Relaxed structures: ScSbO4

In ScSbO4, every Sc atom was replaced by Y, La or Lu. Each began in the structure of ScSbO4, and the atoms and the lattice relaxed within its symmetry.

ScSbO4 (Cmmm), relaxed in LDA (GPAW):
{"group": "Cmmm", "cell": {"a": 6.52, "b": 6.781, "c": 3.102}, "sites": [["O", "4h", 0.2041, 0, 0.5], ["O", "4i", 0, 0.3116, 0], ["Sb", "2c", 0, 0.5, 0.5], ["Sc", "2a", 0, 0, 0]]}

YSbO4 (Cmmm), relaxed in PBEsol (VASP):
{"group": "Cmmm", "cell": {"a": 6.856, "b": 7.165, "c": 3.244}, "sites": [["O", "4h", 0.2158, 0, 0.5], ["O", "4i", 0, 0.32, 0], ["Sb", "2c", 0, 0.5, 0.5], ["Y", "2a", 0, 0, 0]]}

YSbO4 (Cmmm), relaxed in LDA (GPAW):
{"group": "Cmmm", "cell": {"a": 6.77, "b": 7.066, "c": 3.208}, "sites": [["O", "4h", 0.217, 0, 0.5], ["O", "4i", 0, 0.32, 0], ["Sb", "2c", 0, 0.5, 0.5], ["Y", "2a", 0, 0, 0]]}

LaSbO4 (Cmmm), relaxed in PBEsol (VASP):
{"group": "Cmmm", "cell": {"a": 7.194, "b": 7.478, "c": 3.306}, "sites": [["La", "2a", 0, 0, 0], ["O", "4h", 0.2295, 0, 0.5], ["O", "4i", 0, 0.327, 0], ["Sb", "2c", 0, 0.5, 0.5]]}

LaSbO4 (Cmmm), relaxed in LDA (GPAW):
{"group": "Cmmm", "cell": {"a": 7.138, "b": 7.393, "c": 3.271}, "sites": [["La", "2a", 0, 0, 0], ["O", "4h", 0.2323, 0, 0.5], ["O", "4i", 0, 0.3273, 0], ["Sb", "2c", 0, 0.5, 0.5]]}

LuSbO4 (Cmmm), relaxed in PBEsol (VASP):
{"group": "Cmmm", "cell": {"a": 6.789, "b": 7.073, "c": 3.219}, "sites": [["Lu", "2a", 0, 0, 0], ["O", "4h", 0.2126, 0, 0.5], ["O", "4i", 0, 0.3176, 0], ["Sb", "2c", 0, 0.5, 0.5]]}

LuSbO4 (Cmmm), relaxed in LDA (GPAW):
{"group": "Cmmm", "cell": {"a": 6.709, "b": 6.977, "c": 3.182}, "sites": [["Lu", "2a", 0, 0, 0], ["O", "4h", 0.214, 0, 0.5], ["O", "4i", 0, 0.3176, 0], ["Sb", "2c", 0, 0.5, 0.5]]}

LuSbO4 (Cmmm), held on the lattice of ScSbO4, relaxed in r2SCAN (VASP):
{"group": "Cmmm", "cell": {"a": 6.611, "b": 6.887, "c": 3.138}, "sites": [["Lu", "2a", 0, 0, 0], ["O", "4h", 0.2139, 0, 0.5], ["O", "4i", 0, 0.3164, 0], ["Sb", "2c", 0, 0.5, 0.5]]}

LuSbO4 (Cmmm), held on the lattice of ScSbO4, relaxed in PBEsol (VASP):
{"group": "Cmmm", "cell": {"a": 6.607, "b": 6.886, "c": 3.14}, "sites": [["Lu", "2a", 0, 0, 0], ["O", "4h", 0.2119, 0, 0.5], ["O", "4i", 0, 0.3151, 0], ["Sb", "2c", 0, 0.5, 0.5]]}

LuSbO4 (Cmmm), held on the lattice of ScSbO4, relaxed in LDA (GPAW):
{"group": "Cmmm", "cell": {"a": 6.52, "b": 6.781, "c": 3.102}, "sites": [["Lu", "2a", 0, 0, 0], ["O", "4h", 0.2135, 0, 0.5], ["O", "4i", 0, 0.3154, 0], ["Sb", "2c", 0, 0.5, 0.5]]}
